Relaxed point defects in Mo2SiAl3 (C2)

Each is one defect in a periodic cell, named by the atoms that it adds and removes. Nearby atoms may have rearranged, and its site needn't be the most stable one. Unless it was free, the lattice is the bulk crystal's, which may come from another functional.

One Mo vacancy (Al24Mo15Si8), relaxed in r2SCAN:
47
Lattice="-2.4878 8.2375 -4.4257 -2.4878 -8.2375 -4.4257 -9.7088 0 -0.1298" pbc="T T T"
Al -13.497 -0.545 -6.872
Mo -11.045 -1.94 -6.763
Al -8.595 -3.343 -6.699
Al -3.752 -3.263 -6.659
Al -8.596 -0.595 -6.682
Al -6.11 0.749 -6.713
Al -11.017 0.801 -6.715
Mo -8.554 2.118 -6.732
Al -11.003 3.523 -6.739
Al -6.152 3.49 -6.678
Mo -6.199 -1.978 -6.64
Mo -3.722 2.186 -6.607
Si -9.65 6.671 -4.601
Al -9.753 -6.928 -4.478
Al -4.931 -6.928 -4.504
Si -7.342 -5.577 -4.491
Mo -9.784 -4.155 -4.518
Mo -4.9 -4.155 -4.463
Al -7.342 -2.866 -4.491
Si -9.806 -1.441 -4.508
Si -4.879 -1.441 -4.473
Mo -7.342 -0.096 -4.491
Al -9.748 1.248 -4.517
Al -4.937 1.248 -4.465
Si -7.342 2.627 -4.491
Mo -9.759 4.018 -4.519
Mo -4.925 4.018 -4.462
Al -7.342 5.318 -4.491
Mo -7.342 8.148 -4.491
Si -2.488 -5.471 -4.426
Al -2.488 -2.843 -4.426
Mo -2.488 -0.083 -4.426
Si -2.488 2.666 -4.426
Al -2.488 5.546 -4.426
Si -5.034 6.671 -4.38
Mo -10.963 2.186 -2.374
Al -10.932 -3.263 -2.322
Al -6.09 -3.343 -2.282
Mo -8.485 -1.978 -2.341
Al -6.088 -0.595 -2.3
Al -8.575 0.749 -2.268
Al -3.667 0.801 -2.266
Al -8.532 3.49 -2.303
Mo -3.64 -1.94 -2.218
Mo -6.13 2.118 -2.25
Al -3.681 3.523 -2.242
Al -1.188 -0.545 -2.109

One Al vacancy (Al23Mo16Si8), relaxed in r2SCAN:
47
Lattice="-2.4878 8.2375 -4.4257 -2.4878 -8.2375 -4.4257 -9.7088 0 -0.1298" pbc="T T T"
Al -13.436 -0.571 -6.786
Mo -13.443 2.196 -6.8
Al -8.57 -3.333 -6.72
Mo -11.015 -1.974 -6.674
Mo -6.162 -1.95 -6.671
Al -8.605 -0.611 -6.695
Al -11.02 0.806 -6.735
Al -6.164 0.811 -6.671
Mo -8.595 2.144 -6.697
Al -11.017 3.532 -6.718
Al -6.178 3.532 -6.675
Al -3.694 -3.27 -6.546
Al -9.767 -7.014 -4.531
Al -4.917 -7.014 -4.451
Si -7.342 -5.585 -4.491
Mo -9.719 -4.254 -4.542
Al -7.342 -2.87 -4.491
Si -9.841 -1.557 -4.476
Si -4.844 -1.557 -4.505
Mo -7.342 -0.095 -4.491
Al -9.779 1.236 -4.511
Al -4.905 1.236 -4.47
Si -7.342 2.653 -4.491
Mo -9.779 4.041 -4.498
Mo -4.905 4.041 -4.483
Al -7.342 5.409 -4.491
Si -9.743 6.755 -4.506
Si -4.941 6.755 -4.475
Mo -7.342 8.166 -4.491
Si -2.488 -5.521 -4.426
Mo -4.965 -4.254 -4.439
Mo -2.488 -0.178 -4.426
Si -2.488 2.645 -4.426
Al -2.488 5.359 -4.426
Mo -2.488 8.16 -4.426
Al -10.99 -3.27 -2.435
Al -6.114 -3.333 -2.262
Mo -8.522 -1.95 -2.31
Mo -3.67 -1.974 -2.308
Al -6.079 -0.611 -2.286
Al -8.52 0.811 -2.311
Mo -6.089 2.144 -2.284
Al -8.506 3.532 -2.306
Al -3.667 3.532 -2.263
Al -1.249 -0.571 -2.196
Al -3.664 0.806 -2.246
Mo -1.241 2.196 -2.181

One Si vacancy (Al24Mo16Si7), relaxed in r2SCAN:
47
Lattice="-2.4878 8.2375 -4.4257 -2.4878 -8.2375 -4.4257 -9.7088 0 -0.1298" pbc="T T T"
Al -13.431 -0.581 -6.784
Al -8.554 -3.327 -6.732
Mo -11.008 -1.986 -6.659
Mo -6.155 -1.95 -6.685
Al -8.59 -0.604 -6.703
Al -11.016 0.794 -6.736
Al -6.14 0.826 -6.686
Mo -8.591 2.144 -6.71
Mo -13.42 2.187 -6.742
Al -11.015 3.528 -6.721
Al -6.192 3.541 -6.646
Al -3.683 -3.301 -6.528
Mo -9.687 -4.234 -4.558
Al -9.786 -7.003 -4.512
Al -4.899 -7.003 -4.471
Si -7.342 -5.583 -4.492
Al -7.342 -2.855 -4.492
Si -9.817 -1.55 -4.472
Si -4.868 -1.55 -4.511
Mo -7.342 -0.085 -4.492
Al -9.768 1.229 -4.524
Al -4.917 1.229 -4.459
Si -7.342 2.648 -4.492
Mo -9.779 4.035 -4.508
Mo -4.906 4.035 -4.475
Al -7.342 5.407 -4.492
Si -9.734 6.75 -4.497
Si -4.951 6.75 -4.486
Mo -7.342 8.17 -4.492
Al -2.488 -5.522 -4.427
Mo -4.998 -4.234 -4.425
Mo -2.488 -0.196 -4.427
Si -2.488 2.621 -4.427
Al -2.488 5.322 -4.427
Mo -2.488 8.084 -4.427
Al -11.002 -3.301 -2.455
Al -6.131 -3.327 -2.251
Mo -8.53 -1.95 -2.298
Mo -3.677 -1.986 -2.324
Al -6.095 -0.604 -2.28
Al -8.545 0.826 -2.297
Mo -6.094 2.144 -2.273
Al -8.493 3.541 -2.337
Al -3.67 3.528 -2.262
Al -1.254 -0.581 -2.199
Al -3.669 0.794 -2.247
Mo -1.265 2.187 -2.241
